Relaxed crystal structures

Na2NiF5 (C2/c), relaxed in r2SCAN+U:
{"group": "C2/c", "cell": {"a": 11.475, "b": 5.201, "c": 7.483, "beta": 115.84}, "sites": [["Ni", "4a", 0, 0, 0], ["F", "4e", 0, 0.1569, 0.25], ["F", "8f", 0.0724, 0.2962, 0.9693], ["F", "8f", 0.1591, 0.863, 0.1373], ["Na", "8f", 0.1393, 0.4911, 0.272]]}

Na2NiF5 (Immm), relaxed in r2SCAN+U:
{"group": "Immm", "cell": {"a": 9.875, "b": 5.204, "c": 3.881}, "sites": [["Ni", "2a", 0, 0, 0], ["F", "2c", 0.5, 0.5, 0], ["F", "8n", 0.1321, 0.2437, 0], ["Na", "4e", 0.328, 0, 0]]}

NaNiF4 (Immm), relaxed in r2SCAN+U:
{"group": "Immm", "cell": {"a": 14.881, "b": 5.222, "c": 3.911}, "sites": [["Ni", "4e", 0.094, 0, 0], ["Na", "4e", 0.3148, 0, 0], ["F", "4f", 0.4018, 0.5, 0], ["F", "4g", 0, 0.2343, 0], ["F", "8n", 0.1785, 0.2434, 0]]}
